Relaxed structures from a DFT study of H on S's site in free-standing monolayer 1T-PtS2

They can include metastable forms and reference structures, such as a clean host or a free molecule. Learned potentials proposed many of the starting structures, and made any amorphous part.

A slab (HPt25S49, charge +2, net moment 1 μB), relaxed in r2SCAN+rVV10:
75
Lattice="17.6178 0 0 -8.8089 15.2574 0 0 0 18" pbc="T T F"
S 1.816 0.987 7.655
S 15.863 1.034 7.695
S -0.009 4.056 7.697
S 5.303 1.013 7.775
S 8.811 1.022 7.802
S 12.339 1.018 7.794
S 3.445 4.028 7.845
S 7.023 4.076 7.838
S 10.566 4.076 7.812
S 14.13 4.051 7.807
S -1.76 7.117 7.798
S 1.763 7.11 7.796
S 8.79 7.133 7.85
S 12.324 7.125 7.816
S -3.527 10.169 7.807
S 0.008 10.168 7.81
S 3.529 10.167 7.823
S 10.552 10.193 7.843
S -5.274 13.21 7.778
S -1.75 13.216 7.801
S 1.769 13.216 7.812
S 5.296 13.226 7.795
S 8.805 13.311 7.847
S 5.259 7.112 7.857
S 7.04 10.198 7.861
Pt -1.739 3.038 8.937
Pt 10.581 0.001 9.034
Pt 14.12 0.018 9
Pt 0.047 0.146 8.977
Pt 1.666 2.942 8.973
Pt 5.247 3.039 9.048
Pt 12.351 3.062 9.022
Pt -0.003 6.072 9.002
Pt 14.095 6.084 9.026
Pt -1.758 9.147 9.038
Pt -5.28 15.256 8.986
Pt -1.758 15.252 9.046
Pt 8.804 3.058 9.061
Pt 3.485 6.065 9.075
Pt 7.027 6.106 9.091
Pt 10.563 6.107 9.074
Pt 1.763 9.145 9.055
Pt 5.279 9.155 9.091
Pt 8.797 9.172 9.096
Pt 12.323 9.16 9.067
Pt -7.057 12.248 9.054
Pt -3.517 12.207 9.05
Pt 0.006 12.202 9.051
Pt 3.533 12.208 9.053
Pt 7.06 12.259 9.079
H 0.289 1.837 9.754
S 3.449 2.003 10.262
S 7.026 2.038 10.269
S 10.595 2.049 10.274
S 14.159 2.043 10.254
S -1.736 5.025 10.256
S 1.686 4.979 10.264
S 5.254 5.06 10.327
S 8.802 5.089 10.319
S 12.338 5.082 10.298
S -3.524 8.111 10.279
S -0.003 8.1 10.28
S 3.508 8.109 10.304
S 7.038 8.142 10.345
S 10.564 8.142 10.32
S -5.299 11.209 10.275
S -1.761 11.182 10.297
S 1.767 11.185 10.3
S 5.3 11.214 10.303
S 8.814 11.231 10.332
S 0.008 14.245 10.294
S -7.057 14.325 10.265
S -3.541 14.253 10.282
S 3.556 14.262 10.278
S 7.102 14.362 10.262

A slab (HPt25S49, charge +1), relaxed in r2SCAN+rVV10:
75
Lattice="17.6178 0 0 -8.8089 15.2574 0 0 0 18" pbc="T T F"
S 1.811 0.989 7.664
S 15.856 1.031 7.714
S -0.012 4.062 7.714
S 5.302 1.017 7.772
S 8.814 1.021 7.808
S 12.335 1.02 7.786
S 3.449 4.035 7.844
S 14.129 4.049 7.827
S 7.027 4.072 7.831
S 10.569 4.072 7.82
S -1.762 7.117 7.787
S 1.76 7.109 7.807
S 8.79 7.132 7.848
S 12.329 7.12 7.821
S -3.524 10.166 7.808
S 0.004 10.167 7.818
S 3.525 10.171 7.834
S 10.558 10.188 7.832
S -5.277 13.209 7.773
S -1.752 13.218 7.807
S 1.768 13.222 7.818
S 5.294 13.23 7.807
S 8.801 13.305 7.844
S 5.258 7.115 7.857
S 7.038 10.199 7.857
Pt 7.05 0 9.042
Pt 10.58 0.005 9.049
Pt 14.113 0.018 9.015
Pt 0.043 0.129 8.976
Pt -1.738 3.037 8.954
Pt 1.674 2.951 8.975
Pt 5.25 3.042 9.045
Pt 12.351 3.057 9.039
Pt -0.006 6.078 9.016
Pt 14.099 6.084 9.039
Pt -1.762 9.144 9.049
Pt -7.057 12.242 9.046
Pt -3.522 12.203 9.043
Pt -5.274 15.251 8.989
Pt 8.803 3.053 9.061
Pt 3.488 6.063 9.074
Pt 7.029 6.102 9.09
Pt 10.565 6.107 9.072
Pt 1.76 9.143 9.063
Pt -5.29 9.159 9.062
Pt 5.278 9.159 9.092
Pt 8.801 9.172 9.09
Pt 0.005 12.203 9.059
Pt 3.533 12.213 9.063
Pt 7.064 12.257 9.074
H 0.305 1.848 9.748
S 3.456 2.001 10.255
S 7.023 2.039 10.282
S 10.591 2.048 10.283
S 14.157 2.038 10.268
S -1.733 5.029 10.268
S 1.691 4.985 10.28
S 5.258 5.06 10.322
S 8.804 5.086 10.316
S 12.338 5.082 10.304
S -3.525 8.113 10.283
S -0.006 8.101 10.288
S 3.51 8.107 10.312
S 7.043 8.14 10.336
S 10.568 8.142 10.317
S -5.301 11.207 10.283
S -1.765 11.181 10.295
S 1.769 11.185 10.306
S 5.305 11.216 10.312
S 8.817 11.226 10.322
S -3.535 14.247 10.275
S 0.005 14.248 10.295
S -7.052 14.316 10.256
S 3.552 14.264 10.287
S 7.099 14.352 10.279

A slab (HPt25S49, charge +1), relaxed in r2SCAN+rVV10:
75
Lattice="17.6178 0 0 -8.8089 15.2574 0 0 0 18" pbc="T T F"
S 1.75 1.026 7.715
S 15.838 1 7.688
S 0.008 4.09 7.693
S 5.274 1.022 7.787
S 8.804 1.021 7.807
S 12.327 1.019 7.777
S 3.472 4.037 7.828
S 14.149 4.039 7.815
S 7.037 4.062 7.823
S 10.585 4.062 7.828
S -1.765 7.123 7.781
S 1.764 7.126 7.768
S 5.283 7.113 7.809
S 8.817 7.118 7.831
S 12.348 7.114 7.83
S -3.529 10.175 7.809
S -0.004 10.176 7.8
S 3.524 10.172 7.793
S 7.054 10.18 7.81
S 10.573 10.187 7.826
S -5.295 13.232 7.788
S -1.769 13.227 7.806
S 1.756 13.224 7.799
S 5.281 13.218 7.767
S 8.812 13.288 7.83
Pt 3.5 0.015 9.011
Pt 7.035 0.007 9.044
Pt 10.571 0.003 9.039
Pt 14.097 0.001 8.993
Pt -0.027 0.065 8.957
Pt -1.648 2.983 8.98
Pt 1.7 3.045 8.956
Pt 12.372 3.043 9.044
Pt 5.251 3.052 9.044
Pt -3.495 6.073 9.047
Pt 0.002 6.098 8.996
Pt 3.51 6.085 9.029
Pt -1.764 9.152 9.041
Pt 1.761 9.153 9.033
Pt 5.285 9.156 9.046
Pt -7.065 12.239 9.047
Pt -3.535 12.214 9.045
Pt -0.005 12.209 9.046
Pt 3.525 12.208 9.032
Pt 7.056 12.229 9.029
Pt 8.81 3.05 9.062
Pt 7.045 6.099 9.064
Pt 10.584 6.097 9.074
Pt -5.282 9.156 9.065
Pt 8.812 9.161 9.066
H -0.325 2.194 9.801
S 3.435 2.034 10.27
S 7.018 2.045 10.284
S 10.594 2.039 10.284
S 14.176 2.016 10.255
S -1.704 5.021 10.257
S 1.72 5.043 10.254
S 5.267 5.083 10.3
S 8.81 5.085 10.31
S 12.362 5.069 10.304
S -3.515 8.116 10.287
S 0.001 8.117 10.271
S 3.521 8.116 10.268
S 7.046 8.139 10.3
S 10.572 8.138 10.312
S -5.308 11.211 10.287
S -1.772 11.19 10.288
S 1.766 11.187 10.282
S 5.303 11.204 10.268
S 8.802 11.21 10.302
S -0.006 14.25 10.287
S -7.091 14.323 10.27
S -3.555 14.26 10.278
S 3.541 14.25 10.269
S 7.062 14.301 10.253

A slab (HPt25S49, net moment 1 μB), relaxed in r2SCAN+rVV10:
75
Lattice="17.6178 0 0 -8.8089 15.2574 0 0 0 18" pbc="T T F"
S 1.753 1.018 7.731
S 5.287 1.019 7.742
S 3.568 4.09 7.73
S 14.053 4.09 7.723
S 8.811 1.022 7.761
S 12.331 1.018 7.758
S 15.86 1.023 7.754
S -0.006 4.034 7.764
S 7.053 4.078 7.766
S 10.564 4.075 7.771
S -1.764 7.111 7.761
S 1.759 7.107 7.758
S 5.288 7.132 7.778
S 8.808 7.132 7.784
S 12.328 7.129 7.778
S -3.528 10.166 7.767
S 0.001 10.164 7.761
S 3.529 10.168 7.771
S 7.046 10.181 7.788
S 10.566 10.181 7.783
S -5.29 13.22 7.75
S -1.761 13.218 7.756
S 1.765 13.219 7.761
S 5.291 13.227 7.763
S 8.81 13.243 7.788
Pt 1.753 3.023 8.95
Pt 0.007 0.027 8.955
Pt 3.522 0.005 8.98
Pt 7.046 0 8.996
Pt 10.571 0 9.003
Pt 14.095 0.009 9
Pt -1.725 3.012 9.034
Pt 5.278 3.053 8.993
Pt 8.808 3.052 9.014
Pt 12.336 3.052 9.004
Pt -0.004 6.082 8.997
Pt 3.519 6.084 9.001
Pt 7.046 6.106 9.022
Pt 10.571 6.106 9.022
Pt 14.097 6.091 9.007
Pt -1.762 9.146 9.006
Pt 1.761 9.144 9.005
Pt -5.286 9.158 9.024
Pt 5.283 9.158 9.029
Pt 8.808 9.164 9.033
Pt -7.055 12.227 9.013
Pt -3.525 12.207 9.002
Pt 0 12.202 9.003
Pt 3.526 12.207 9.009
Pt 7.058 12.229 9.018
H -0.615 2.361 9.98
S 3.494 2.03 10.223
S 7.032 2.031 10.246
S 14.096 2.035 10.248
S 1.748 5.035 10.23
S -1.761 5.062 10.243
S -0.001 8.122 10.245
S -1.764 11.188 10.247
S 1.763 11.184 10.248
S -3.528 14.246 10.238
S -0.004 14.239 10.245
S 3.525 14.245 10.249
S -7.055 14.293 10.243
S 10.572 2.03 10.255
S 5.281 5.077 10.255
S 8.807 5.084 10.264
S 12.336 5.08 10.254
S -3.52 8.133 10.258
S 3.517 8.12 10.254
S 7.047 8.139 10.275
S 10.571 8.141 10.272
S -5.294 11.209 10.253
S 5.295 11.206 10.259
S 8.811 11.206 10.277
S 7.064 14.292 10.254

A slab (HPt25S49, net moment 1 μB), relaxed in r2SCAN+rVV10:
75
Lattice="17.6178 0 0 -8.8089 15.2574 0 0 0 18" pbc="T T F"
S 0.007 4.068 7.731
S 14.053 4.107 7.726
S -1.761 7.13 7.742
S 8.814 13.186 7.723
S 1.758 1.026 7.752
S 5.283 1.029 7.761
S 8.813 1.032 7.769
S 12.348 1.03 7.757
S 15.892 1.038 7.764
S 3.507 4.067 7.789
S 7.041 4.073 7.787
S 10.56 4.075 7.776
S 1.77 7.126 7.751
S 5.281 7.121 7.784
S 8.8 7.123 7.784
S 12.323 7.131 7.764
S -3.526 10.179 7.759
S 0.007 10.183 7.756
S 3.533 10.179 7.769
S 7.043 10.173 7.78
S 10.57 10.172 7.77
S -5.282 13.229 7.755
S -1.756 13.236 7.759
S 1.771 13.236 7.761
S 5.297 13.234 7.762
Pt -1.731 3.068 8.948
Pt 3.52 0.004 8.997
Pt 7.048 0.01 9.007
Pt 10.583 0.013 9.004
Pt 14.117 0.017 8.996
Pt 0.019 0.061 9.034
Pt 1.738 3.05 8.954
Pt 5.263 3.058 9.017
Pt 8.808 3.057 9.027
Pt 12.353 3.067 8.998
Pt -3.52 6.105 8.991
Pt -0.001 6.107 8.98
Pt 3.512 6.093 9.014
Pt 7.041 6.107 9.033
Pt 10.57 6.11 9.021
Pt -5.283 9.163 9.013
Pt -1.758 9.161 8.996
Pt 1.765 9.16 9.003
Pt 5.285 9.162 9.026
Pt 8.809 9.163 9.023
Pt -7.047 12.218 9.003
Pt -3.52 12.214 9.002
Pt 0.007 12.217 9.002
Pt 3.533 12.219 9.007
Pt 7.059 12.224 9.008
H 0.023 1.347 9.983
S 14.147 2.058 10.227
S -1.743 5.072 10.221
S 1.721 5.059 10.243
S -3.511 8.135 10.244
S -0.001 8.139 10.238
S -1.756 11.194 10.244
S 1.766 11.196 10.248
S -3.525 14.248 10.247
S -7.045 14.251 10.246
S 0.007 14.253 10.247
S 3.54 14.257 10.244
S 7.071 14.264 10.243
S 3.474 2.031 10.253
S 7.03 2.042 10.257
S 10.591 2.046 10.253
S 5.272 5.087 10.277
S 8.81 5.094 10.274
S 12.344 5.096 10.252
S 3.512 8.127 10.255
S 7.046 8.145 10.273
S 10.576 8.146 10.263
S -5.279 11.202 10.254
S 5.29 11.204 10.26
S 8.816 11.205 10.253

A slab (HPt25S49, charge +1), relaxed in HSE06:
75
Lattice="17.6268 0 0 -8.8134 15.2653 0 0 0 18" pbc="T T F"
S 1.816 0.988 7.685
S 15.865 1.029 7.734
S -0.009 4.064 7.734
S 5.309 1.016 7.797
S 8.821 1.018 7.832
S 12.343 1.019 7.811
S 14.145 4.046 7.848
S 10.579 4.072 7.843
S -1.762 7.12 7.812
S 1.763 7.112 7.831
S 12.34 7.121 7.843
S -3.522 10.17 7.833
S 0.007 10.17 7.844
S -5.276 13.213 7.798
S -1.75 13.223 7.834
S 1.772 13.227 7.844
S 5.298 13.236 7.831
S 3.451 4.031 7.865
S 7.033 4.071 7.853
S 5.262 7.116 7.878
S 8.798 7.133 7.869
S 3.529 10.175 7.858
S 7.045 10.204 7.878
S 10.567 10.193 7.854
S 8.81 13.313 7.863
Pt 14.123 0.017 9.018
Pt 0.047 0.121 8.978
Pt -1.737 3.038 8.96
Pt 1.685 2.954 8.976
Pt 5.258 3.041 9.048
Pt 12.358 3.056 9.043
Pt -0.004 6.079 9.018
Pt 14.109 6.088 9.044
Pt -7.055 12.246 9.049
Pt -3.52 12.208 9.048
Pt -5.274 15.258 8.992
Pt -1.756 15.264 9.047
Pt 10.588 0.004 9.054
Pt 8.81 3.053 9.063
Pt 3.494 6.066 9.076
Pt 7.036 6.103 9.09
Pt 10.573 6.108 9.072
Pt -1.76 9.147 9.054
Pt 1.764 9.146 9.067
Pt -5.289 9.162 9.064
Pt 5.284 9.162 9.093
Pt 8.809 9.175 9.09
Pt 0.009 12.207 9.065
Pt 3.538 12.218 9.067
Pt 7.069 12.26 9.076
H 0.284 1.85 9.738
S 3.461 2.001 10.237
S 14.166 2.04 10.249
S -1.733 5.03 10.25
S -7.053 14.321 10.237
S 7.031 2.04 10.264
S 10.599 2.049 10.265
S 1.697 4.987 10.26
S 5.265 5.062 10.302
S 8.811 5.087 10.296
S 12.347 5.084 10.285
S -3.525 8.115 10.266
S -0.003 8.102 10.271
S 3.517 8.109 10.293
S 7.05 8.142 10.315
S 10.576 8.144 10.297
S -5.301 11.21 10.266
S -1.763 11.185 10.28
S 1.774 11.188 10.29
S 5.312 11.218 10.293
S 8.825 11.229 10.302
S -3.534 14.253 10.259
S 0.009 14.253 10.28
S 3.558 14.27 10.271
S 7.106 14.356 10.26

A slab (HPt25S49, net moment 1 μB), relaxed in HSE06:
75
Lattice="17.6268 0 0 -8.8134 15.2653 0 0 0 18" pbc="T T F"
S 3.635 4.128 7.712
S 1.74 1.013 7.784
S 5.287 1.016 7.781
S 8.815 1.019 7.798
S 12.334 1.012 7.801
S 15.852 1.006 7.798
S -0.008 4.025 7.821
S 7.073 4.082 7.793
S 10.577 4.077 7.809
S 14.07 4.081 7.774
S -1.764 7.109 7.81
S 1.76 7.11 7.795
S 5.305 7.145 7.803
S 8.826 7.141 7.818
S 12.344 7.132 7.825
S -3.529 10.17 7.815
S -0.003 10.164 7.804
S 3.53 10.171 7.808
S 7.059 10.194 7.827
S 10.576 10.195 7.832
S -5.298 13.225 7.801
S -1.767 13.219 7.799
S 1.762 13.219 7.802
S 5.29 13.226 7.807
S 8.812 13.283 7.859
Pt 3.521 0.011 9.006
Pt 7.047 -0.001 9.014
Pt 14.09 -0.001 9.028
Pt 17.612 0.014 8.993
Pt 1.764 3.035 8.976
Pt 12.34 3.048 9.027
Pt 5.296 3.06 8.997
Pt 8.817 3.052 9.029
Pt 0.003 6.079 9.021
Pt 3.537 6.096 9.003
Pt 7.06 6.111 9.028
Pt 10.582 6.107 9.042
Pt 14.109 6.087 9.036
Pt -1.762 9.147 9.032
Pt 1.762 9.145 9.024
Pt 5.291 9.163 9.042
Pt -7.06 12.235 9.047
Pt -3.53 12.212 9.029
Pt -0.004 12.204 9.025
Pt 3.523 12.208 9.031
Pt 7.056 12.23 9.047
Pt 1.757 15.26 9.025
Pt 15.885 3.002 9.059
Pt -5.286 9.162 9.051
Pt 8.818 9.169 9.054
H -0.639 2.35 10.008
S 3.515 2.048 10.209
S 7.042 2.03 10.242
S 1.777 5.044 10.211
S -1.755 5.052 10.249
S 5.296 5.084 10.234
S 0.004 8.123 10.246
S 3.525 8.128 10.249
S 1.761 11.185 10.249
S -0.008 14.244 10.245
S -3.531 14.257 10.239
S 10.574 2.025 10.255
S 14.089 2.023 10.259
S 8.815 5.085 10.256
S 12.342 5.075 10.257
S -3.522 8.133 10.264
S 7.054 8.142 10.267
S 10.577 8.142 10.275
S -5.3 11.214 10.259
S -1.767 11.191 10.251
S 5.297 11.208 10.259
S 8.812 11.208 10.288
S 3.516 14.244 10.255
S -7.063 14.308 10.258
S 7.05 14.289 10.272

A slab (HPt25S49, charge -1, net moment 2 μB), relaxed in r2SCAN+rVV10:
75
Lattice="17.6178 0 0 -8.8089 15.2574 0 0 0 18" pbc="T T F"
S 3.652 4.143 7.699
S 13.965 4.143 7.699
S 1.735 1.019 7.829
S 5.279 1.02 7.785
S 8.808 1.029 7.788
S 12.338 1.021 7.785
S 15.882 1.02 7.829
S 0 4.024 7.801
S 7.065 4.079 7.792
S 10.552 4.079 7.792
S -1.768 7.113 7.774
S 1.767 7.113 7.774
S 5.302 7.138 7.794
S 8.809 7.131 7.806
S 12.315 7.138 7.795
S -3.534 10.169 7.793
S -0.001 10.169 7.775
S 3.533 10.169 7.793
S 7.047 10.169 7.811
S 10.571 10.169 7.812
S -5.292 13.22 7.8
S -1.765 13.223 7.779
S 1.764 13.223 7.779
S 5.291 13.22 7.799
S 8.809 13.164 7.763
Pt 3.518 0.004 9.038
Pt 7.044 0.002 9.026
Pt 10.573 0.002 9.026
Pt 14.099 0.004 9.037
Pt 1.76 3.041 9.004
Pt 15.857 3.041 9.004
Pt 5.286 3.061 9.019
Pt 8.809 3.052 9.047
Pt 12.331 3.061 9.019
Pt 0 6.085 9.009
Pt 3.529 6.098 9.017
Pt 7.049 6.108 9.045
Pt 10.568 6.108 9.045
Pt 14.089 6.098 9.018
Pt -1.761 9.147 9.023
Pt 1.76 9.147 9.022
Pt -3.523 12.206 9.035
Pt 0 12.204 9.021
Pt 3.522 12.207 9.035
Pt 0 0.027 9.092
Pt -5.285 9.158 9.054
Pt 5.284 9.158 9.054
Pt 8.808 9.16 9.058
Pt -7.049 12.211 9.052
Pt 7.048 12.211 9.051
H 0 1.306 10.031
S -1.759 5.057 10.239
S 1.759 5.057 10.24
S 7.035 2.026 10.285
S 10.582 2.026 10.285
S 3.508 2.053 10.253
S 14.109 2.052 10.253
S 5.284 5.086 10.275
S 8.808 5.085 10.293
S 12.334 5.086 10.276
S -3.507 8.128 10.284
S 0 8.13 10.26
S 3.506 8.128 10.283
S 7.043 8.139 10.3
S 10.574 8.139 10.301
S -5.274 11.198 10.301
S -1.756 11.184 10.27
S 1.755 11.184 10.27
S 5.273 11.198 10.3
S 8.808 11.198 10.298
S -7.042 14.243 10.295
S -3.515 14.24 10.277
S 0 14.238 10.267
S 3.515 14.24 10.277
S 7.041 14.243 10.294

A slab (HPt25S49, charge -1), relaxed in r2SCAN+rVV10:
75
Lattice="17.6178 0 0 -8.8089 15.2574 0 0 0 18" pbc="T T F"
S -0.001 4.079 7.742
S 3.593 4.108 7.732
S 14.025 4.108 7.735
S -1.777 7.136 7.741
S 1.775 7.136 7.74
S 8.808 13.098 7.694
S 1.704 1.026 7.817
S 5.263 1.028 7.792
S 8.809 1.031 7.8
S 12.354 1.028 7.794
S 15.91 1.026 7.816
S 7.061 4.057 7.814
S 10.557 4.058 7.815
S 5.302 7.116 7.779
S 8.809 7.099 7.8
S 12.315 7.117 7.78
S 7.047 10.147 7.776
S 10.569 10.148 7.777
S -3.538 10.177 7.768
S -0.001 10.188 7.751
S 3.537 10.177 7.767
S -5.297 13.226 7.777
S -1.769 13.239 7.768
S 1.767 13.239 7.768
S 5.295 13.225 7.777
Pt 3.493 0.006 9.026
Pt 7.035 0.008 9.028
Pt 10.581 0.007 9.028
Pt 14.122 0.005 9.027
Pt -1.705 3.087 8.96
Pt 1.703 3.086 8.96
Pt 5.254 3.055 9.039
Pt 12.363 3.054 9.04
Pt -3.518 6.103 9.007
Pt -0.001 6.122 8.971
Pt 3.517 6.103 9.005
Pt 7.044 6.095 9.048
Pt 10.574 6.095 9.048
Pt 8.808 9.142 9.029
Pt -1.764 9.165 8.997
Pt 1.762 9.165 8.996
Pt 5.284 9.151 9.025
Pt 12.332 9.152 9.026
Pt -3.53 12.214 9.014
Pt -0.001 12.217 9.006
Pt 3.528 12.213 9.014
Pt 7.048 12.189 9.014
Pt 10.568 12.19 9.015
Pt 8.809 3.045 9.069
Pt 8.807 15.247 9.08
H -0.005 1.213 10.044
S -1.732 5.086 10.218
S 1.732 5.086 10.217
S -0.001 8.154 10.236
S -1.759 11.195 10.25
S 1.757 11.195 10.25
S 7.024 2.026 10.297
S 10.593 2.026 10.298
S 3.448 2.052 10.254
S 14.17 2.051 10.257
S 5.262 5.09 10.278
S 8.808 5.085 10.306
S 12.355 5.09 10.28
S -3.503 8.135 10.258
S 3.502 8.135 10.257
S 7.039 8.136 10.28
S 10.577 8.137 10.28
S -5.275 11.19 10.273
S 5.273 11.189 10.273
S 8.808 11.18 10.259
S -7.053 14.21 10.267
S -3.535 14.243 10.263
S -0.001 14.244 10.262
S 3.533 14.242 10.264
S 7.051 14.206 10.267

A slab (HPt25S49, charge -1, net moment 2 μB), relaxed in HSE06:
75
Lattice="17.6268 0 0 -8.8134 15.2653 0 0 0 18" pbc="T T F"
S 3.661 4.147 7.72
S 13.964 4.149 7.718
S 5.282 1.021 7.811
S 8.814 1.029 7.811
S 12.345 1.021 7.81
S 0 4.029 7.831
S 7.071 4.082 7.814
S 10.555 4.082 7.814
S -1.77 7.118 7.796
S 1.771 7.118 7.796
S 5.307 7.142 7.815
S 8.813 7.135 7.825
S 12.319 7.142 7.815
S -3.536 10.175 7.814
S 0 10.174 7.795
S 3.536 10.175 7.814
S 7.051 10.172 7.832
S 10.576 10.172 7.832
S -5.295 13.227 7.824
S -1.766 13.231 7.801
S 1.767 13.231 7.801
S 5.295 13.227 7.824
S 8.814 13.16 7.781
S 1.735 1.018 7.864
S 15.893 1.018 7.864
Pt 3.521 0.003 9.046
Pt 7.049 0.001 9.03
Pt 10.578 0.001 9.029
Pt 14.106 0.003 9.045
Pt 1.773 3.049 9.01
Pt 15.854 3.049 9.01
Pt 5.296 3.063 9.023
Pt 12.331 3.064 9.022
Pt 0 6.09 9.013
Pt 3.536 6.106 9.018
Pt 7.055 6.112 9.046
Pt 10.572 6.112 9.046
Pt 14.091 6.106 9.018
Pt -1.761 9.153 9.023
Pt 1.762 9.153 9.023
Pt -3.524 12.213 9.037
Pt 0 12.21 9.021
Pt 3.525 12.213 9.037
Pt 0 0.008 9.099
Pt 8.813 3.054 9.05
Pt -5.287 9.162 9.054
Pt 5.287 9.162 9.054
Pt 8.813 9.164 9.058
Pt -7.051 12.213 9.053
Pt 7.051 12.213 9.053
H 0.001 1.264 10.044
S 3.521 2.054 10.239
S 14.106 2.054 10.238
S -1.766 5.07 10.222
S 1.766 5.07 10.222
S 0 8.138 10.241
S -1.755 11.19 10.25
S 0 14.244 10.249
S 7.043 2.026 10.269
S 10.584 2.026 10.269
S 5.29 5.09 10.257
S 8.813 5.088 10.276
S 12.337 5.09 10.256
S -3.509 8.137 10.264
S 3.509 8.137 10.264
S 7.048 8.143 10.281
S 10.58 8.143 10.281
S -5.273 11.2 10.282
S 1.755 11.19 10.25
S 5.273 11.2 10.282
S 8.813 11.2 10.279
S -7.041 14.241 10.28
S -3.514 14.245 10.261
S 3.514 14.245 10.26
S 7.041 14.24 10.28

A slab (HPt25S49, charge -1), relaxed in HSE06:
75
Lattice="17.6268 0 0 -8.8134 15.2653 0 0 0 18" pbc="T T F"
S 3.645 4.139 7.725
S 13.982 4.138 7.725
S 5.277 1.022 7.81
S 8.813 1.029 7.81
S 12.349 1.022 7.81
S 0 4.044 7.816
S 7.07 4.076 7.816
S 10.556 4.076 7.816
S -1.772 7.123 7.787
S 1.772 7.124 7.787
S 5.307 7.137 7.809
S 8.813 7.126 7.821
S 12.32 7.136 7.809
S -3.537 10.176 7.805
S 0 10.178 7.787
S 3.537 10.176 7.806
S 7.05 10.165 7.821
S 10.576 10.165 7.821
S 8.814 13.139 7.76
S -5.296 13.227 7.816
S -1.767 13.234 7.795
S 1.767 13.234 7.795
S 5.296 13.227 7.816
S 1.727 1.021 7.861
S 15.901 1.02 7.861
Pt 3.514 0.003 9.04
Pt 7.046 0.002 9.026
Pt 10.58 0.002 9.027
Pt 14.113 0.003 9.041
Pt -1.76 3.063 8.998
Pt 1.761 3.063 8.997
Pt 5.287 3.061 9.024
Pt 12.339 3.061 9.024
Pt 0 6.1 9.003
Pt 3.533 6.107 9.013
Pt 7.053 6.108 9.043
Pt 10.573 6.108 9.043
Pt 14.094 6.107 9.013
Pt -5.287 9.16 9.045
Pt -1.762 9.157 9.015
Pt 1.762 9.157 9.015
Pt 5.287 9.16 9.046
Pt 8.813 9.158 9.048
Pt -3.526 12.214 9.029
Pt 0 12.213 9.015
Pt 3.526 12.214 9.03
Pt 7.051 12.205 9.042
Pt 10.576 12.205 9.041
Pt 8.813 3.051 9.052
Pt 8.814 15.26 9.094
H 0.003 1.232 10.046
S 3.506 2.054 10.237
S 14.121 2.054 10.237
S -1.76 5.078 10.216
S 1.76 5.079 10.216
S 0 8.144 10.234
S -1.756 11.193 10.243
S 1.755 11.193 10.243
S 0 14.245 10.244
S 7.04 2.025 10.268
S 10.586 2.025 10.268
S 5.284 5.091 10.254
S 8.813 5.087 10.275
S 12.342 5.091 10.254
S -3.508 8.138 10.256
S 3.508 8.138 10.257
S 7.047 8.141 10.274
S 10.58 8.141 10.274
S -5.273 11.197 10.273
S 5.273 11.197 10.274
S 8.813 11.194 10.267
S -7.044 14.229 10.271
S -3.519 14.245 10.254
S 3.519 14.246 10.255
S 7.044 14.229 10.271

A slab (HPt25S49, charge -2, net moment 1 μB), relaxed in r2SCAN+rVV10:
75
Lattice="17.6178 0 0 -8.8089 15.2574 0 0 0 18" pbc="T T F"
S 3.858 4.261 7.606
S 5.266 1.017 7.849
S 13.95 4.135 7.784
S -1.784 7.111 7.845
S 1.764 7.112 7.828
S -0.011 10.165 7.837
S 8.796 13.094 7.812
S -1.777 13.218 7.845
S 1.698 1.021 7.922
S 8.805 1.027 7.873
S 12.334 1.016 7.878
S 15.876 1.008 7.92
S -0.011 4.017 7.881
S 7.085 4.07 7.862
S 10.551 4.067 7.888
S 5.314 7.139 7.852
S 8.817 7.12 7.884
S 12.31 7.126 7.88
S -3.546 10.161 7.868
S 3.535 10.162 7.868
S 7.046 10.154 7.887
S 10.567 10.151 7.89
S -5.306 13.208 7.872
S 1.757 13.219 7.85
S 5.286 13.209 7.883
Pt 3.499 0.008 9.103
Pt 1.689 3.023 9.114
Pt 8.806 3.042 9.141
Pt 12.329 3.048 9.119
Pt 15.858 3.044 9.082
Pt 5.283 3.064 9.063
Pt 0.001 6.082 9.07
Pt 3.536 6.098 9.054
Pt 7.048 6.099 9.111
Pt 10.567 6.096 9.135
Pt 14.087 6.091 9.102
Pt -1.767 9.143 9.093
Pt 1.754 9.141 9.085
Pt 5.28 9.148 9.131
Pt 8.805 9.146 9.137
Pt 12.329 9.148 9.136
Pt -3.534 12.203 9.106
Pt -0.01 12.199 9.089
Pt 3.514 12.198 9.112
Pt 7.036 12.188 9.131
Pt 10.562 12.194 9.126
Pt 5.285 15.25 9.127
Pt -1.778 15.256 9.095
Pt 1.756 15.251 9.11
Pt 8.791 15.251 9.174
H 0.009 1.262 10.095
S 14.114 2.039 10.347
S 3.485 2.079 10.28
S 1.773 5.044 10.263
S -1.753 5.057 10.31
S 5.273 5.08 10.316
S -0.002 8.13 10.325
S -1.762 11.182 10.34
S 1.743 11.177 10.339
S -3.527 14.239 10.342
S -0.013 14.229 10.34
S 7.018 2.01 10.369
S 10.586 2.002 10.391
S 8.8 5.076 10.378
S 12.335 5.077 10.368
S -3.504 8.124 10.365
S 3.487 8.12 10.357
S 7.033 8.128 10.373
S 10.572 8.131 10.386
S -5.275 11.193 10.381
S 5.256 11.2 10.394
S 8.801 11.182 10.376
S -7.053 14.228 10.359
S 3.503 14.226 10.362
S 7.028 14.216 10.378
